Relaxed structures from a DFT study of a regular O atom near the interface of amorphous Al2O3 on amorphous InGaZnO4

They can include metastable forms and reference structures, such as a clean host or a free molecule. Learned potentials proposed many of the starting structures, and made any amorphous part.

A reaction's end (Al52Ga20HIn20O158Zn20, charge +1), relaxed in r2SCAN:
271
Lattice="11 0 0 0 11 0 0 0 25.6374" pbc="T T T"
O 7.577 9.475 0.229
O 0.283 9.912 0.244
Ga 8.309 3.748 0.316
In 2.583 3.944 0.501
Zn 6.952 0.249 0.676
Zn 3.554 0.535 0.676
O 5.711 7.187 0.671
Ga 5.704 5.3 1.077
O 8.976 5.323 1.104
In 3.583 7.505 1.087
O 1.397 7.713 1.146
In 9.415 9.079 1.051
O 5.857 3.225 1.177
In 10.957 6.134 1.167
O 3.849 5.377 1.34
O 9.094 2.658 1.616
Zn 0 2.894 1.645
O 3.349 9.818 1.615
O 0.421 0.967 1.745
O 3.101 2.194 1.655
Zn 1.47 9.639 1.838
O 0.944 4.473 2.195
O 5.844 0.282 2.369
O 9.656 7.538 2.542
O 8.798 10.595 2.465
Ga 5.793 2.117 2.573
O 6.4 5.551 2.872
Zn 8.456 5.811 2.958
Ga 10.37 0.303 3.081
O 4.3 7.692 3.103
Ga 2.847 2.021 3.448
Zn 8.861 2.878 3.511
O 0.406 9.727 3.498
In 4.275 9.877 3.504
O 1.06 6.703 3.748
O 7.152 2.11 3.838
O 4.599 2.691 3.9
Zn 4.98 4.7 3.959
Ga 1.347 4.86 3.995
Ga 10.747 7.979 3.974
In 7.375 10.919 4.117
O 2.935 0.376 4.216
O 9.375 4.549 4.267
Zn 2.881 7.111 4.286
In 6.035 7.317 4.296
O 1.626 2.998 4.366
O 10.104 1.464 4.486
O 6.022 9.388 4.497
O 3.213 5.175 4.616
O 7.932 6.887 4.997
Zn 1.6 10.187 5.024
O 2.957 8.833 5.133
Ga 5.755 2.443 5.48
O 6.167 4.26 5.545
O 8.752 10.061 5.476
Zn 0.156 2.939 5.673
O 10.661 8.136 5.781
O 0.88 4.898 5.949
O 6.625 0.924 5.962
In 8.298 4.988 5.964
O 5.04 6.801 6.127
In 9.763 0.545 6.465
In 2.827 4.077 6.455
O 4.189 2.369 6.613
In 8.666 8.229 6.57
Zn 0.288 6.535 6.737
O 0.828 10.763 6.717
In 3.885 8.291 6.929
Zn 2.757 0.919 7.048
O 9.765 2.624 7.042
O 1.553 2.528 7.197
Zn 5.676 5.359 7.341
O 4.165 10.402 7.289
O 9.405 6.303 7.391
O 1.743 7.684 7.6
In 6.385 10.789 7.632
O 7.452 4.402 7.79
O 7.042 8.786 7.769
Ga 0.804 9.295 7.86
O 8.447 0.415 8.141
O 4.048 4.454 8.224
In 8.105 2.543 8.525
Ga 4.429 2.61 8.553
O 10.117 9.072 8.624
O 6.096 1.875 8.76
In 0.247 3.059 8.776
Zn 8.546 5.506 9.025
O 4.198 8.318 9.04
O 3.346 1.135 9.116
O 5.935 6.117 9.198
Ga 3.888 10.206 9.192
O 1.956 9.761 9.318
O 0 1.142 9.555
Zn 2.213 7.652 9.569
In 6.327 8.134 9.642
O 9.45 3.811 9.653
O 5.736 10.329 9.756
O 1.662 3.981 9.99
In 9.433 10.915 9.964
Zn 1.683 0.5 10.123
Ga 9.949 7.92 10.129
Ga 4.595 5.359 10.176
O 8.296 7.065 10.214
O 0.454 6.953 10.349
O 4.421 3.42 10.535
Zn 6.294 1.02 10.58
O 8.153 1.481 10.587
O 3.152 6.442 10.73
H 5.002 3.007 11.204
Ga 2.587 3.077 11.309
O 9.748 9.369 11.307
In 1.13 5.436 11.626
O 2.168 1.378 11.732
In 9.248 2.847 11.729
O 3.377 9.391 11.816
O 5.408 5.916 11.899
Ga 4.232 7.524 11.932
O 5.889 8.498 11.947
Zn 7.506 6.268 11.96
O 5.263 1.276 12.175
O 0.045 3.645 12.242
O 8.153 4.532 12.367
Zn 4.946 10.36 12.447
O 2.757 4.334 12.589
O 10.109 1.052 12.768
Ga 0.918 1.207 13.076
Ga 9.791 8.944 13.113
O 8.291 7.757 13.197
Ga 2.289 9.097 13.322
Zn 4.353 4.954 13.396
O 0.545 8.271 13.406
O 3.282 7.346 13.47
O 0.443 5.647 13.624
Ga 5.944 2.038 13.691
O 7.784 2.178 13.749
Ga 6.685 8.452 13.751
O 5.873 3.856 13.924
O 1.549 10.723 13.927
Al 7.769 4.061 14.028
O 6.221 10.214 14.044
Al 0.091 3.984 14.065
O 1.02 2.494 14.329
O 9.494 9.937 14.609
Al 0.619 6.989 14.659
In 9.303 1.073 14.793
O 9.448 3.761 14.816
O 7.482 5.581 15.006
O 3.145 9.224 15.086
O 5.743 7.615 15.2
O 4.148 5.697 15.324
Al 3.667 7.504 15.306
O 5.311 1.457 15.358
O 10.207 7.251 15.649
O 1.99 6.766 15.692
Al 1.986 10.426 15.671
Al 6.175 10.934 15.668
O 3.087 3.407 15.826
Al 5.848 5.692 15.806
O 0.68 4.269 16.031
Al 1.428 2.517 16.077
Al 2.465 5.051 16.07
Al 8.633 6.502 16.056
Al 9.835 8.99 16.096
O 7.817 0.309 16.212
O 2.278 1 16.307
O 8.179 8.264 16.346
Al 4.601 2.763 16.414
O 0.49 9.665 16.369
O 10.552 1.868 16.466
Al 9.827 3.566 16.651
O 5.77 4.095 16.737
O 5.526 9.752 16.786
Al 6.514 8.225 16.925
O 8.086 2.791 17.229
O 8.931 5.131 17.17
O 6.669 6.394 17.34
O 3.967 7.656 17.285
Al 7.294 4.304 17.611
O 2.74 10.156 17.681
Al 7.9 1.139 17.775
O 2.52 5.216 17.842
O 4.312 1.942 17.931
Al 4.199 9.3 17.854
Al 2.647 1.058 18.146
O 1.551 2.587 18.051
Al 0.996 9.584 18.081
Al 2.744 6.873 18.34
O 10.327 3.513 18.484
O 10.186 9.095 18.534
O 6.487 0.525 18.645
Al 10.892 1.788 18.631
Al 1.165 4.305 18.648
O 1.382 7.947 18.558
O 9.33 0.805 18.748
O 6.739 8.496 18.707
O 0.885 0.208 18.824
O 0.125 5.745 18.887
Al 7.207 6.782 19.137
Al 9.464 5.043 19.206
O 7.471 4.738 19.317
O 8.947 6.832 19.308
Al 10.7 7.436 19.265
Al 5.128 1.513 19.476
O 4.554 9.341 19.636
Al 9.482 10.295 19.653
Al 6.385 9.963 19.795
O 3.347 0.889 19.885
O 3.465 6.736 19.95
O 1.886 4.242 20.347
O 5.956 6.385 20.343
O 0.452 1.92 20.439
O 6 2.801 20.458
O 7.997 10.167 20.511
Al 0.979 0.203 20.716
Al 4.85 7.759 20.747
Al 6.161 4.622 20.788
O 5.574 0.35 20.882
O 9.774 4.711 20.938
O 2.073 9.761 20.85
O 0.109 7.481 20.996
Al 3.763 10.474 20.951
Al 2.956 5.474 21.067
O 10.452 10.366 21.079
Al 1.301 2.998 21.479
O 6.205 8.774 21.463
O 4.386 4.574 21.642
Al 6.606 1.657 21.825
Al 0.058 5.787 21.809
Al 1.667 8.174 21.773
O 3.618 8.237 22.014
Al 7.595 9.612 22.141
O 1.826 6.281 22.158
O 8.274 2.34 22.257
O 7.197 4.855 22.302
Al 8.882 4.194 22.391
O 1.003 0.476 22.532
O 2.697 2.459 22.505
O 0.435 3.973 22.639
O 3.873 10.932 22.764
Al 4.149 3.371 22.922
Al 10.614 10.242 22.871
O 6.991 0.099 23.013
O 9.067 9.078 22.996
O 5.617 2.397 23.134
O 9.791 5.939 23.09
Al 2.474 0.855 23.309
O 0.774 8.859 23.279
O 5.033 6.436 23.621
Al 4.149 7.905 23.642
Al 6.589 5.756 23.712
Al 5.354 10.826 23.748
Al 9.286 7.461 23.766
Al 8.715 1.724 23.877
O 10.008 0.531 24.194
O 9.322 3.542 24.215
O 7.588 7.162 24.201
Al 0.11 3.936 24.335
O 5.364 9.121 24.258
O 4.067 3.476 24.693
O 2.836 8.046 24.779
O 2.153 0.531 24.97
Al 5.722 2.645 25.024
Al 1.051 8.392 25.015
O 6.704 4.605 25.102
O 5.206 0.807 25.241
O 7.512 1.951 25.188
O 1.007 5.149 25.221
O 10.276 7.659 25.234
Al 6.562 8.217 25.206
O 0.597 2.579 25.353
Al 0.448 0.745 25.506

A reaction's end (Al52Ga20HIn20O158Zn20, charge +1), relaxed in r2SCAN:
271
Lattice="11 0 0 0 11 0 0 0 25.6374" pbc="T T T"
O 7.559 9.471 0.22
O 0.266 9.902 0.226
Ga 8.302 3.724 0.308
In 2.564 3.921 0.518
Zn 6.94 0.24 0.698
Zn 3.544 0.537 0.675
O 5.696 7.185 0.677
In 9.398 9.073 1.03
Ga 5.686 5.29 1.07
O 8.967 5.303 1.082
In 10.943 6.12 1.148
In 3.567 7.49 1.092
O 1.385 7.705 1.138
O 5.83 3.212 1.186
O 3.832 5.365 1.335
O 9.074 2.643 1.627
Zn 10.979 2.874 1.646
O 0.395 0.946 1.74
O 3.079 2.163 1.7
O 3.299 9.878 1.696
Zn 1.429 9.628 1.824
O 0.926 4.455 2.187
O 5.819 0.277 2.392
O 8.759 10.587 2.446
O 9.627 7.517 2.506
Ga 5.781 2.112 2.588
O 6.384 5.549 2.861
Zn 8.434 5.785 2.928
Ga 10.329 0.294 3.072
O 4.28 7.704 3.094
Ga 2.844 2.001 3.492
Zn 8.86 2.873 3.527
O 0.356 9.703 3.475
In 4.225 9.884 3.562
O 1.041 6.689 3.731
O 7.147 2.107 3.85
O 4.593 2.67 3.932
Ga 10.697 7.937 3.948
Zn 4.975 4.694 3.968
Ga 1.31 4.848 3.991
In 7.35 10.904 4.124
O 9.369 4.56 4.246
Zn 2.87 7.086 4.271
In 6.036 7.325 4.265
O 1.605 2.987 4.364
O 2.909 0.424 4.47
O 10.088 1.448 4.486
O 5.979 9.391 4.526
O 3.191 5.159 4.58
O 7.932 6.904 4.974
Zn 1.474 10.055 5.045
O 2.932 8.819 5.124
O 8.75 10.038 5.446
Ga 5.807 2.452 5.491
O 6.194 4.271 5.518
Zn 0.184 2.881 5.699
O 10.652 8.108 5.747
In 8.299 5.01 5.949
O 6.612 0.89 5.962
O 0.859 4.874 5.951
O 5.049 6.826 6.092
In 2.815 4.067 6.426
In 9.751 0.508 6.471
Zn 2.895 0.892 6.602
In 8.661 8.228 6.567
O 4.254 2.362 6.655
Zn 0.285 6.53 6.733
O 0.764 10.705 6.713
In 3.89 8.302 6.912
O 9.811 2.583 7.062
O 1.639 2.43 7.186
Zn 5.693 5.426 7.345
O 9.398 6.309 7.385
O 4.098 10.437 7.357
O 1.737 7.692 7.6
In 6.37 10.807 7.675
O 7.463 4.397 7.771
O 7.034 8.786 7.762
Ga 0.815 9.308 7.925
O 4.04 4.564 8.037
O 8.444 0.399 8.143
In 8.133 2.542 8.525
Ga 4.524 2.79 8.553
O 6.122 1.878 8.716
O 10.122 9.055 8.656
In 0.286 2.997 8.772
Zn 8.558 5.493 9.03
O 4.228 8.258 9.001
O 5.986 6.083 9.249
Ga 3.896 10.097 9.255
O 1.975 9.745 9.361
O 3.565 1.08 9.476
O 10.998 1.079 9.539
Zn 2.247 7.512 9.527
O 9.473 3.792 9.647
In 6.365 8.114 9.646
O 5.759 10.311 9.774
O 1.632 3.992 9.977
In 9.398 10.897 9.981
Zn 1.613 0.409 10.225
O 8.332 7.055 10.232
Ga 9.983 7.91 10.166
Ga 4.709 5.307 10.31
H 3.864 1.225 10.394
O 4.449 3.45 10.379
O 0.485 6.933 10.37
Zn 6.257 1.127 10.578
O 8.144 1.48 10.585
O 3.23 6.424 10.742
Ga 2.763 3.153 11.208
O 9.772 9.369 11.333
In 1.107 5.384 11.642
O 2.167 1.482 11.681
In 9.224 2.842 11.742
O 3.415 9.391 11.777
Ga 4.257 7.509 11.949
O 5.457 5.919 11.991
Zn 7.552 6.278 11.993
O 5.927 8.473 11.963
O 5.226 1.187 12.175
O 10.998 3.655 12.285
O 8.15 4.531 12.389
Zn 5.026 10.293 12.45
O 2.774 4.339 12.57
O 10.131 1.05 12.762
Ga 0.943 1.287 13.047
Ga 9.815 8.969 13.149
O 8.335 7.753 13.228
Ga 2.316 9.117 13.294
Zn 4.359 4.918 13.418
O 0.568 8.297 13.422
O 3.287 7.379 13.475
Ga 5.92 2.027 13.642
O 7.775 2.164 13.715
O 0.452 5.657 13.65
Ga 6.724 8.429 13.785
O 1.59 10.769 13.863
O 5.868 3.831 13.967
Al 7.749 4.047 14.041
Al 0.067 4.001 14.096
O 6.271 10.188 14.061
O 1.004 2.514 14.35
Al 0.632 7.014 14.671
O 9.508 9.945 14.653
In 9.309 1.08 14.787
O 9.426 3.747 14.842
O 7.48 5.581 15.015
O 3.155 9.252 15.077
O 5.745 7.612 15.215
O 5.309 1.449 15.334
O 4.144 5.708 15.323
Al 3.669 7.523 15.307
Al 1.984 10.459 15.612
O 1.999 6.784 15.707
O 10.225 7.266 15.676
Al 6.187 10.939 15.664
O 3.086 3.416 15.826
Al 5.843 5.699 15.815
Al 8.649 6.505 16.046
Al 1.426 2.53 16.09
O 0.674 4.281 16.052
Al 2.47 5.064 16.073
O 7.821 0.335 16.216
Al 9.847 9 16.16
O 2.275 1.008 16.301
O 8.176 8.256 16.346
O 0.526 9.678 16.344
Al 4.609 2.762 16.391
O 10.55 1.873 16.489
Al 9.813 3.565 16.672
O 5.764 4.1 16.742
O 5.542 9.758 16.789
Al 6.514 8.223 16.932
O 8.929 5.144 17.181
O 8.079 2.81 17.253
O 3.968 7.674 17.288
O 6.652 6.39 17.358
Al 7.282 4.327 17.619
O 2.765 10.183 17.706
Al 7.899 1.154 17.78
O 2.524 5.226 17.845
O 4.322 1.944 17.915
Al 4.213 9.316 17.856
Al 2.66 1.066 18.138
O 1.557 2.591 18.055
Al 1.029 9.602 18.052
Al 2.743 6.887 18.335
O 10.33 3.52 18.494
O 10.168 9.102 18.455
Al 10.892 1.789 18.622
Al 1.163 4.313 18.639
O 1.38 7.966 18.554
O 6.49 0.532 18.652
O 6.738 8.5 18.713
O 0.877 0.206 18.821
O 9.327 0.811 18.75
O 0.125 5.756 18.875
Al 7.205 6.786 19.146
Al 9.463 5.055 19.2
Al 10.701 7.446 19.244
O 7.467 4.755 19.328
O 8.947 6.847 19.311
Al 5.13 1.526 19.468
O 4.56 9.353 19.644
Al 9.483 10.288 19.627
Al 6.388 9.972 19.795
O 3.353 0.911 19.883
O 3.458 6.746 19.949
O 1.878 4.249 20.344
O 0.45 1.914 20.437
O 5.952 6.396 20.357
O 5.992 2.814 20.458
O 8.005 10.161 20.505
Al 0.976 0.199 20.707
Al 4.845 7.771 20.75
Al 6.157 4.632 20.793
O 5.578 0.363 20.885
O 9.77 4.718 20.931
O 2.087 9.77 20.852
Al 3.769 10.498 20.944
O 0.112 7.489 20.977
Al 2.949 5.479 21.064
O 10.458 10.338 21.056
Al 1.293 3 21.471
O 6.2 8.786 21.473
O 4.376 4.58 21.654
Al 6.596 1.671 21.822
Al 0.051 5.794 21.796
Al 1.67 8.175 21.761
O 3.611 8.223 22.021
Al 7.596 9.619 22.137
O 1.814 6.28 22.156
O 8.265 2.344 22.25
O 7.193 4.854 22.307
Al 8.884 4.195 22.387
O 0.991 0.465 22.529
O 2.684 2.455 22.504
O 0.418 3.965 22.633
O 3.872 10.937 22.763
Al 4.133 3.369 22.928
Al 10.61 10.23 22.855
O 6.998 0.108 23.018
O 9.063 9.073 22.992
O 5.605 2.398 23.139
O 9.785 5.938 23.081
Al 2.463 0.848 23.304
O 0.772 8.85 23.269
O 5.027 6.435 23.648
Al 4.143 7.904 23.647
Al 6.581 5.747 23.718
Al 5.355 10.828 23.747
Al 9.275 7.455 23.759
Al 8.693 1.707 23.867
O 9.997 0.526 24.184
O 9.315 3.531 24.214
O 7.582 7.152 24.208
Al 0.103 3.923 24.33
O 5.356 9.122 24.257
O 4.044 3.454 24.704
O 2.836 8.065 24.794
O 2.144 0.525 24.969
Al 5.71 2.638 25.03
Al 1.042 8.386 25.004
O 6.683 4.59 25.106
O 5.2 0.799 25.249
O 7.502 1.947 25.191
O 1.003 5.137 25.214
O 10.27 7.649 25.224
Al 6.546 8.207 25.203
O 0.592 2.571 25.357
Al 0.433 0.736 25.495

A reaction's end (Al52Ga20HIn20O158Zn20, charge +1), relaxed in HSE06:
271
Lattice="11 0 0 0 11 0 0 0 25.6374" pbc="T T T"
O 7.572 9.463 0.203
O 0.246 9.901 0.206
Ga 8.289 3.75 0.284
In 2.579 3.957 0.475
Zn 6.904 0.224 0.637
Zn 3.525 0.547 0.646
O 5.679 7.194 0.593
Ga 5.683 5.318 1.038
O 8.979 5.322 1.048
In 3.571 7.528 1.042
In 9.4 9.07 1.027
O 5.844 3.228 1.149
In 10.951 6.128 1.109
O 1.385 7.71 1.085
O 3.832 5.406 1.262
O 3.066 2.209 1.618
O 9.073 2.679 1.591
Zn 10.984 2.885 1.594
O 3.331 9.822 1.576
O 0.384 0.954 1.702
Zn 1.454 9.645 1.791
O 0.921 4.476 2.146
O 5.817 0.285 2.316
Ga 5.806 2.107 2.536
O 9.665 7.528 2.487
O 8.805 10.56 2.467
O 6.396 5.587 2.817
Zn 8.455 5.796 2.904
O 4.322 7.727 3.04
Ga 10.371 0.289 3.064
Ga 2.868 2.022 3.417
Zn 8.853 2.866 3.495
O 0.417 9.727 3.463
In 4.272 9.895 3.453
O 1.097 6.726 3.662
O 7.159 2.062 3.793
O 4.621 2.681 3.859
Zn 5.034 4.688 3.947
Ga 1.375 4.89 3.923
Ga 10.768 7.97 3.905
In 7.393 10.916 4.11
O 2.917 0.366 4.158
O 9.336 4.55 4.235
Zn 2.913 7.123 4.227
In 6.043 7.351 4.244
O 1.667 3.031 4.32
O 6.026 9.413 4.423
O 10.124 1.465 4.459
O 3.246 5.195 4.51
O 7.923 6.91 4.96
Zn 1.595 10.165 5.023
O 2.974 8.832 5.099
Ga 5.783 2.433 5.458
O 6.233 4.238 5.489
O 8.763 10.087 5.482
Zn 0.157 2.975 5.614
O 10.652 8.124 5.695
O 0.896 4.939 5.857
In 8.297 5.026 5.932
O 6.699 0.947 5.961
O 5.106 6.866 6.089
In 2.832 4.042 6.3
In 9.783 0.565 6.456
O 4.224 2.339 6.543
In 8.683 8.229 6.498
Zn 0.34 6.586 6.688
O 0.822 10.756 6.715
In 3.919 8.329 6.878
Zn 2.828 0.96 7.009
O 9.783 2.638 7.018
O 1.551 2.525 7.096
O 4.245 10.42 7.215
Zn 5.686 5.42 7.337
O 9.444 6.341 7.343
O 1.749 7.771 7.621
In 6.465 10.839 7.64
O 7.486 4.476 7.774
O 7.147 8.839 7.784
O 4.037 4.529 7.9
Ga 0.875 9.399 7.975
O 8.507 0.466 8.158
In 8.133 2.595 8.507
Ga 4.461 2.752 8.497
O 6.128 1.972 8.726
In 0.285 3.038 8.703
O 10.218 9.141 8.766
O 3.428 1.188 9.033
Zn 8.643 5.551 8.993
O 4.263 8.379 8.969
Ga 3.964 10.285 9.098
O 5.996 6.174 9.262
O 2.074 9.874 9.361
Zn 2.347 7.707 9.54
O 0.047 1.176 9.611
O 9.498 3.811 9.632
In 6.364 8.195 9.605
O 5.78 10.394 9.733
O 1.764 3.801 9.915
In 9.472 10.957 9.994
Zn 1.831 0.695 10.123
H 3.296 3.749 10.102
Ga 10.062 7.984 10.249
O 4.297 3.646 10.279
O 8.439 7.066 10.261
Ga 4.78 5.422 10.369
Zn 6.219 1.205 10.562
O 8.16 1.506 10.598
O 0.643 7.146 10.561
O 3.318 6.578 10.773
O 9.764 9.43 11.414
In 9.264 2.862 11.703
Ga 1.736 3.263 11.65
O 2.023 1.471 11.844
Zn 7.678 6.276 11.996
Ga 4.331 7.596 12.03
O 5.969 8.523 11.982
O 3.439 9.375 11.974
O 5.486 5.955 12.062
In 1.546 6.162 12.14
O 5.311 1.216 12.227
O 0.042 3.689 12.301
O 8.171 4.488 12.415
Zn 5.046 10.356 12.477
O 2.684 4.481 12.619
O 10.059 1.078 12.862
Ga 0.857 1.099 13.195
Ga 9.798 8.962 13.202
O 8.34 7.741 13.271
Zn 4.377 4.833 13.368
O 3.143 7.248 13.431
Ga 2.29 9.098 13.394
O 0.548 8.203 13.498
Ga 5.921 2.025 13.714
O 7.749 2.169 13.843
O 0.367 5.675 13.79
Ga 6.736 8.425 13.818
O 5.867 3.841 14.024
O 1.52 10.658 14.03
Al 0.074 3.983 14.143
Al 7.776 4.023 14.072
O 6.274 10.168 14.116
O 1.026 2.493 14.348
O 9.521 9.921 14.718
In 9.241 1.051 14.847
O 9.444 3.732 14.866
Al 0.54 6.999 14.872
O 7.488 5.549 15.035
O 3.15 9.149 15.111
O 5.694 7.557 15.187
O 4.115 5.653 15.332
O 5.297 1.42 15.387
Al 3.648 7.437 15.35
Al 6.17 10.907 15.71
Al 5.831 5.605 15.772
O 1.983 6.733 15.777
Al 2.008 10.36 15.758
O 3.079 3.363 15.855
O 10.151 7.24 15.859
Al 1.415 2.483 16.103
O 0.683 4.237 16.077
Al 2.466 5.002 16.109
Al 8.542 6.492 16.166
O 7.801 0.277 16.269
O 2.262 0.964 16.334
O 8.091 8.273 16.339
Al 9.787 8.991 16.254
Al 4.587 2.714 16.441
O 0.51 9.586 16.397
O 10.537 1.839 16.49
Al 9.8 3.524 16.686
O 5.741 4.057 16.772
O 5.486 9.718 16.796
Al 6.437 8.178 16.926
O 8.903 5.078 17.211
O 8.062 2.755 17.264
O 6.684 6.351 17.314
O 3.968 7.615 17.313
Al 7.265 4.263 17.633
O 2.726 10.109 17.675
Al 7.869 1.113 17.817
O 2.513 5.176 17.875
Al 4.186 9.263 17.879
O 4.287 1.903 17.957
O 1.534 2.554 18.066
Al 0.994 9.545 18.102
Al 2.628 1.034 18.166
Al 2.721 6.838 18.351
O 10.312 3.478 18.5
O 10.129 9.069 18.46
Al 10.875 1.755 18.626
Al 1.137 4.272 18.649
O 1.353 7.911 18.579
O 6.454 0.485 18.66
O 6.669 8.44 18.707
O 0.862 0.172 18.817
O 9.313 0.777 18.757
O 0.096 5.712 18.872
Al 7.173 6.74 19.14
Al 9.435 5.015 19.193
Al 10.668 7.393 19.244
O 7.433 4.719 19.328
O 8.916 6.809 19.27
Al 5.096 1.464 19.498
O 4.522 9.314 19.645
Al 9.459 10.261 19.636
Al 6.351 9.92 19.805
O 3.319 0.833 19.895
O 3.445 6.712 19.958
O 1.853 4.222 20.346
O 5.926 6.351 20.344
O 0.437 1.888 20.428
O 5.971 2.769 20.451
O 7.978 10.115 20.485
Al 0.955 0.176 20.705
Al 6.126 4.591 20.792
Al 4.833 7.728 20.751
O 2.025 9.723 20.819
O 5.555 0.316 20.892
O 9.737 4.699 20.924
O 0.066 7.454 20.972
Al 3.72 10.407 20.965
Al 2.927 5.447 21.064
O 10.431 10.33 21.052
O 6.189 8.751 21.444
Al 1.271 2.974 21.468
O 4.352 4.537 21.63
Al 1.625 8.151 21.75
Al 6.59 1.638 21.812
Al 0.028 5.763 21.789
O 3.594 8.271 21.983
O 1.795 6.277 22.132
Al 7.573 9.596 22.127
O 8.247 2.332 22.233
O 7.164 4.835 22.293
Al 8.851 4.187 22.38
O 0.975 0.445 22.51
O 2.66 2.438 22.496
O 0.406 3.964 22.61
O 3.835 10.919 22.752
Al 4.122 3.332 22.905
Al 10.583 10.221 22.851
O 6.986 0.091 22.989
O 9.044 9.063 22.97
O 5.583 2.355 23.114
O 9.764 5.925 23.067
O 0.74 8.838 23.247
Al 2.436 0.835 23.293
O 5.02 6.468 23.53
Al 4.139 7.935 23.609
Al 6.558 5.763 23.685
Al 9.27 7.449 23.741
Al 5.336 10.851 23.709
Al 8.688 1.717 23.851
O 9.975 0.518 24.153
O 9.295 3.534 24.181
O 7.568 7.163 24.159
O 5.362 9.142 24.214
Al 0.084 3.916 24.306
O 4.052 3.468 24.665
O 2.825 8.065 24.738
O 2.115 0.517 24.947
Al 5.704 2.641 25.007
Al 1.033 8.391 24.983
O 6.676 4.618 25.076
O 5.183 0.807 25.21
O 7.489 1.953 25.157
O 0.997 5.115 25.184
O 10.259 7.652 25.2
Al 6.552 8.226 25.159
O 0.55 2.554 25.307
Al 0.41 0.732 25.474
